Relaxed point defects in GdFe3B4O12 (P3121)

Each is one defect in a periodic cell, named by the atoms that it adds and removes. Nearby atoms may have rearranged, and its site needn't be the most stable one. Unless it was free, the lattice is the bulk crystal's, which may come from another functional.

One interstitial O atom (B24Fe18Gd6O73), relaxed in r2SCAN+U with the lattice free:
121
Lattice="-4.7805 8.2974 -0.0181 -9.5697 -0.0051 -0.0201 -14.3183 8.2774 15.205" pbc="T T T"
Fe -8.95 0.936 -0.008
Fe -4.211 1.804 0.099
Gd -6.29 5.375 0.068
O -9.027 6.017 0.948
O -11.866 6.512 1.076
B -8.442 7.26 1.117
O -9.216 8.392 1.113
O -7.462 1.475 1.157
O -10.433 3.92 1.158
O -13.932 7.629 1.246
O -10.424 1.543 1.27
B -11.125 2.729 1.253
B -13.23 6.45 1.251
O -7.083 7.248 1.316
B -6.812 2.656 1.378
O -2.932 2.723 1.39
O -7.416 3.873 1.443
O -5.44 2.59 1.515
O -4.361 5.285 1.45
Fe -8.98 4.535 2.435
Gd -11.1 8.249 2.518
Fe -15.445 8.266 2.488
Fe -4.14 3.735 2.647
O -10.237 5.743 3.496
O -9.221 2.977 3.635
O -12.137 4.333 3.666
O -7.733 5.539 3.716
B -11.592 5.582 3.692
O -16.676 9.268 3.664
B -6.356 5.523 3.79
O -15.238 6.711 3.767
O -13.972 8.927 3.784
B -13.275 10.111 3.766
O -5.653 4.339 3.857
O -12.302 6.738 3.874
B -8.46 9.299 3.887
O -11.905 10.055 3.908
O -9.251 8.19 3.951
O -4.245 2.249 4.069
Fe -8.995 6.509 4.975
Fe -13.785 7.308 5.037
Gd -15.915 11.028 5.041
Fe -10.705 11.06 5.117
O -9.407 4.796 6.031
O -17.099 7.056 6.148
B -8.592 3.697 6.213
O -7.238 3.843 6.152
O -14.028 5.728 6.199
O -10.494 7.067 6.244
B -16.46 8.266 6.301
O -15.087 8.264 6.31
O -12.544 8.267 6.31
B -11.167 8.269 6.308
B -13.379 4.539 6.411
O -17.097 9.479 6.444
O -10.494 9.471 6.368
O -14.019 10.804 6.412
O -12.024 4.399 6.474
O -18.969 11.733 6.564
Fe -10.712 5.48 7.496
Gd -15.932 5.507 7.563
Fe -13.789 9.226 7.58
Fe -18.571 10.024 7.631
O -9.02 5.989 8.552
O -18.841 8.339 8.641
O -11.917 6.476 8.701
B -18.039 7.238 8.713
O -12.302 9.792 8.741
B -13.288 6.426 8.849
O -13.974 7.616 8.848
O -15.242 9.824 8.847
B -15.933 11.015 8.83
O -15.23 12.199 8.753
O -16.687 7.277 8.933
B -21.165 10.945 8.9
O -17.309 10.996 8.897
O -21.716 12.19 8.913
O -14.019 5.265 8.992
O -19.81 10.794 9.101
Fe -13.722 12.796 9.963
Fe -15.462 8.272 10.13
Gd -11.122 8.282 10.103
Fe -18.554 12.003 10.172
O -15.038 13.971 11.062
O -13.949 11.259 11.178
O -16.997 12.661 11.188
O -22.081 13.816 11.171
B -16.407 13.887 11.231
O -16.658 9.293 11.331
B -20.71 13.809 11.337
O -15.237 6.705 11.377
O -13.953 8.913 11.392
B -13.248 10.092 11.376
O -20.014 12.62 11.438
O -12.286 6.764 11.479
O -18.803 8.162 11.461
B -18.022 9.287 11.476
O -21.452 10.026 11.531
O -18.605 10.53 11.645
Fe -23.38 14.725 12.452
Gd -15.853 11.2 12.601
Fe -13.774 7.313 12.656
Fe -20.247 11.043 12.728
O -23.808 12.966 13.527
O -21.789 14.685 13.63
B -22.925 11.93 13.789
O -21.572 12.084 13.781
O -18.788 14.063 13.815
O -24.801 15.323 13.793
O -17.404 7.745 13.906
B -20.668 8.244 13.9
O -22.048 8.26 13.903
O -15.062 8.272 13.976
B -16.348 8.636 14.022
O -19.965 9.437 13.978
O -23.544 10.73 13.997
B -18.137 12.879 14.014
O -16.786 12.76 14.06
O -16.856 9.882 14.201
O -18.962 11.785 14.221
Fe -25 13.767 15.072
